Relaxed structures from a DFT study of an O vacancy near the interface of amorphous Al2O3 on amorphous InGaZn4O7

They can include metastable forms and reference structures, such as a clean host or a free molecule. Learned potentials proposed many of the starting structures, and made any amorphous part.

A reaction's end (Al52Ga11H2In11O154Zn44), relaxed in r2SCAN:
274
Lattice="11 0 0 0 11 0 0 0 25.5228" pbc="T T T"
O 2.173 0.304 0.046
Al 3.61 1.346 0.062
Zn 3.593 4.335 0.072
Zn 0.561 1.327 0.24
O 5.527 3.819 0.153
Zn 2.359 6.851 0.188
O 8.599 7.769 0.192
Al 10.683 4.59 0.367
Zn 5.082 8.639 0.37
Ga 6.647 0.503 0.486
Zn 10.551 7.893 0.536
O 7.028 9.736 0.553
In 7.58 5.83 0.655
O 3.188 8.777 0.759
Zn 8.623 2.286 1.407
O 3.007 5.596 1.426
O 6.005 7.212 1.41
O 3.953 1.871 1.715
O 10.421 1.549 1.856
O 7.777 3.967 2.048
O 6.881 1.35 2.102
O 0.827 7.606 2.137
In 7.748 8.459 2.119
O 10.854 4.489 2.154
In 5.721 3.186 2.275
Zn 4.468 6.524 2.382
Zn 1.367 5.734 2.559
O 8.638 6.581 2.56
Zn 2.351 8.864 2.6
Zn 10.735 10.888 2.817
O 9.542 9.361 2.965
O 1.685 10.655 3.046
Ga 3.051 0.942 3.061
Zn 0.337 2.786 3.172
O 4.88 4.876 3.313
In 8.946 4.812 3.635
Zn 10.485 7.698 3.59
O 3.794 7.909 3.618
O 6.952 9.588 3.649
Zn 6.32 0.622 3.845
O 2.163 2.426 3.811
O 4.412 10.983 3.828
O 5.516 2.512 4.375
O 1.96 5.467 4.434
Zn 5.265 8.956 4.441
Ga 8.652 10.021 4.605
O 10.208 3.366 4.714
In 3.433 3.846 4.661
O 10.298 0.161 4.804
Zn 5.751 5.747 4.826
O 0.931 8.37 4.893
O 9.954 6.3 5.034
Zn 2.615 7.303 5.083
Zn 1.033 10.314 5.232
O 7.573 5.01 5.277
O 7.681 0.446 5.351
O 6.362 7.381 5.565
Zn 4.314 0.522 5.705
In 0.392 4.832 5.744
O 8.933 8.638 5.79
Zn 9.454 1.583 5.912
Ga 8.137 6.861 5.91
O 4.659 4.659 6.09
O 2.461 0.241 6.184
In 6.47 3.238 6.176
O 5.091 9.761 6.206
O 1.855 3.589 6.65
In 10.751 7.952 6.641
O 3.285 7.732 6.837
Zn 6.668 10.806 6.912
O 5.418 1.465 7.035
Zn 1.551 1.659 7.014
O 8.221 2.469 7.142
Zn 5.373 8.156 7.244
O 0.6 6.162 7.431
Zn 2.84 9.603 7.419
O 0.79 9.511 7.472
O 10.736 1.499 7.587
O 8.773 6.904 7.73
Zn 4.704 5.123 7.972
O 6.271 4.044 8.206
Zn 2.372 6.796 8.227
O 6.786 9.625 8.432
Zn 9.729 2.879 8.535
Ga 2.003 3.841 8.513
O 5.62 6.763 8.536
Zn 4.263 1.191 8.573
Zn 0.074 10.864 8.638
Zn 7.017 2.352 8.784
Zn 7.321 5.63 8.849
O 2.589 2.123 8.879
Zn 10.271 5.725 8.948
O 3.877 10.306 8.924
O 3.141 5.13 9.123
In 8.374 8.515 9.163
O 8.814 4.48 9.334
O 0.424 4.011 9.409
O 9.543 10.153 9.691
O 2.38 7.742 9.849
O 5.715 1.399 9.931
O 8.587 2.052 10.066
Zn 5.723 10.236 10.073
O 10.448 7.158 10.244
O 1.192 10.981 10.253
O 7.549 7.08 10.422
Zn 5.542 7.285 10.396
In 2.871 9.618 10.692
Ga 8.585 0.385 10.82
In 2.17 1.708 10.972
Ga 1.094 7.275 11.046
Ga 8.445 3.687 11.098
Zn 3.491 5.116 11.214
O 4.791 8.85 11.248
O 6.623 3.911 11.34
O 7.202 10.37 11.349
Ga 5.429 2.481 11.383
Zn 0.436 4.406 11.367
Zn 10.81 9.999 11.402
O 3.726 3.193 11.493
Zn 8.996 6.958 11.736
O 3.504 0.322 11.823
O 9.631 4.943 11.826
O 4.958 6.148 11.944
O 1.726 5.78 12.03
O 1.212 8.822 12.038
O 9.802 0.438 12.184
O 0.751 2.674 12.161
O 9.416 8.664 12.637
Zn 6.482 5.303 12.767
O 8.471 2.649 12.878
Zn 4.764 7.855 12.983
Zn 7.761 9.599 13.027
O 5.65 1.643 13.128
Ga 10.204 1.997 13.129
Al 4.141 0.539 13.424
O 8.018 6.235 13.589
Zn 0.028 8.599 13.681
Zn 9.685 5.283 13.775
O 3.031 7.542 13.864
Al 2.023 6.078 13.996
Ga 7.134 2.431 14.114
Zn 1.6 2.692 14.133
Zn 4.34 3.265 14.074
O 6.369 8.341 14.106
O 2.753 4.434 14.206
O 0.232 6.677 14.184
O 3.217 1.666 14.307
O 6.215 4.085 14.342
O 4.25 9.99 14.345
O 0.225 1.252 14.413
O 10.536 3.731 14.387
O 7.222 10.666 14.605
O 1.256 9.625 14.842
Al 2.88 8.918 14.942
Al 7.599 7.312 14.952
Al 5.813 9.773 15.265
Al 0.38 0.002 15.554
O 7.814 1.911 15.775
O 9.1 7.815 15.783
O 1.823 6.013 15.942
Al 8.141 0.198 15.983
O 4.362 5.711 15.996
Al 0.194 6.73 16.011
O 9.722 10.422 15.953
Al 10.781 3.784 16.104
Al 2.97 4.465 16.124
Al 5.918 4.799 16.061
O 1.511 3.265 16.246
O 4.611 3.263 16.159
O 6.822 6.403 16.219
O 5.341 0.172 16.569
O 10.146 5.429 16.581
O 3.208 8.406 16.592
O 6.418 8.926 16.715
Al 9.741 8.95 16.945
O 7.412 4.188 17.016
O 0.887 0.555 17.066
Al 4.845 1.799 17.113
O 0.351 8.187 17.061
O 9.844 2.93 17.262
Al 3.564 6.512 17.408
Al 1.623 2.008 17.519
Al 7.959 2.544 17.539
Al 8.626 5.352 17.556
O 7.749 0.039 17.732
Al 6.479 7.472 17.795
Al 1.938 8.644 17.836
O 3.286 1.546 17.938
O 3.077 4.754 17.911
Al 6.09 10.26 18
O 6.167 2.359 18.223
O 5.088 6.539 18.434
O 7.945 6.687 18.508
O 2.469 7.199 18.637
O 9.455 9.372 18.648
O 2.219 10.046 18.823
O 1.099 2.952 18.913
O 8.799 1.911 19.098
Al 10.197 3.097 19.12
O 5.963 8.819 19.091
Al 8.946 0.129 19.235
O 9.186 4.629 19.152
O 5.078 0.148 19.336
Al 3.316 0.354 19.254
Al 2.506 4.191 19.448
Al 5.734 3.13 19.735
Al 9.997 8.346 19.977
O 3.93 3.133 20.088
O 6.45 4.743 20.073
O 1.142 5.276 20.072
Al 5.165 5.965 20.107
O 0.735 8.41 20.096
Al 8.122 5.69 20.159
O 10.643 0.235 20.251
Al 2.025 6.955 20.337
H 9.966 6.785 20.38
Al 1.146 10.134 20.398
O 7.726 10.832 20.529
Al 4.995 8.677 20.581
O 3.551 5.594 20.651
H 7.905 7.285 20.698
O 2.401 0.424 20.787
Al 6.087 0.379 20.884
O 10.558 3.013 20.949
O 3.256 8.369 20.994
O 5.875 2.104 21.164
O 5.697 7.186 21.27
Al 0.61 4.331 21.43
O 9.388 9.05 21.489
Al 10.742 1.406 21.666
O 5.256 10.018 21.662
Al 4.187 2.667 21.851
O 8.617 5.507 21.94
O 2.233 3.734 22.076
O 1.812 6.619 22.144
Al 8.911 7.319 22.091
Al 8.409 10.452 22.162
O 0.882 10.06 22.35
O 9.224 1.101 22.491
Al 3.281 5.348 22.542
Al 2.32 0.319 22.581
O 3.929 1.159 22.763
O 4.716 4.102 22.82
Al 2.928 8.089 22.752
O 6.83 0.319 22.973
O 1.042 1.611 22.954
O 10.878 4.723 23.018
Al 5.909 7.235 23.134
O 7.596 7.857 23.094
O 10.381 7.463 23.194
Al 9.023 4.558 23.333
O 4.143 6.854 23.253
O 7.585 3.39 23.368
Al 10.639 9.249 23.427
Al 5.044 10.58 23.387
Al 7.9 1.653 23.517
O 3.208 9.864 23.5
Al 0.759 6.358 23.637
Al 1.607 3.278 23.8
O 8.98 9.898 23.807
Al 6.053 4.193 23.996
O 2.291 5.105 24.127
O 5.718 8.898 24.089
O 6.501 5.86 24.223
O 1.849 7.9 24.192
Al 7.725 8.876 24.559
O 2.991 2.72 24.768
Al 2.096 9.567 25.042
O 5.037 0.42 25.084
O 9.087 4.744 25.114
O 0.27 9.543 25.131
O 8.025 1.47 25.247
O 0.39 3.152 25.16
O 0.344 6.155 25.426
